Relaxed crystal structures

Sn2TeS (P21/m), relaxed in r2SCAN:
{"group": "P2_1/m", "cell": {"a": 6.327, "b": 4.285, "c": 8.719, "beta": 99.88}, "sites": [["Sn", "2e", 0.26, 0.25, 0.4022], ["Sn", "2e", 0.218, 0.25, 0.8535], ["Te", "2e", 0.7201, 0.25, 0.8433], ["S", "2e", 0.8421, 0.25, 0.3479]]}

Ge2TeSe (P21/m), relaxed in r2SCAN:
{"group": "P2_1/m", "cell": {"a": 5.987, "b": 4.088, "c": 8.57, "beta": 91.09}, "sites": [["Ge", "2e", 0.2089, 0.25, 0.4169], ["Ge", "2e", 0.2387, 0.25, 0.9042], ["Te", "2e", 0.7451, 0.25, 0.8738], ["Se", "2e", 0.7794, 0.25, 0.3837]]}

Ge2SeS (P21/m), relaxed in r2SCAN:
{"group": "P2_1/m", "cell": {"a": 5.827, "b": 3.714, "c": 9.23, "beta": 111.96}, "sites": [["Ge", "2e", 0.2472, 0.25, 0.3801], ["Ge", "2e", 0.2206, 0.25, 0.8785], ["Se", "2e", 0.6972, 0.25, 0.9196], ["S", "2e", 0.6947, 0.25, 0.4367]]}

Ge2TeS (P21/m), relaxed in r2SCAN:
{"group": "P2_1/m", "cell": {"a": 6.1, "b": 3.876, "c": 9.908, "beta": 115.15}, "sites": [["Ge", "2e", 0.2669, 0.25, 0.3761], ["Ge", "2e", 0.1528, 0.25, 0.8899], ["Te", "2e", 0.6781, 0.25, 0.8971], ["S", "2e", 0.7011, 0.25, 0.4621]]}

Si2TeS (P21/m), relaxed in r2SCAN:
{"group": "P2_1/m", "cell": {"a": 5.842, "b": 3.878, "c": 8.402, "beta": 97.1}, "sites": [["Si", "2e", 0.2224, 0.25, 0.4602], ["Si", "2e", 0.2287, 0.25, 0.9189], ["Te", "2e", 0.7244, 0.25, 0.8599], ["S", "2e", 0.8365, 0.25, 0.376]]}

Si2TeS (Pmc21), relaxed in r2SCAN:
{"group": "Pmc2_1", "cell": {"a": 3.738, "b": 5.884, "c": 8.229}, "sites": [["Si", "2a", 0, 0.1206, 0], ["Si", "2b", 0.5, 0.3014, 0.1793], ["Te", "2a", 0, 0.3855, 0.7405], ["S", "2b", 0.5, 0.0966, 0.4027]]}

Sn2SeS (P21/m), relaxed in r2SCAN:
{"group": "P2_1/m", "cell": {"a": 6.128, "b": 4.082, "c": 8.966, "beta": 108.42}, "sites": [["Sn", "2e", 0.2589, 0.25, 0.3932], ["Sn", "2e", 0.2624, 0.25, 0.8773], ["Se", "2e", 0.7905, 0.25, 0.8261], ["S", "2e", 0.808, 0.25, 0.3271]]}
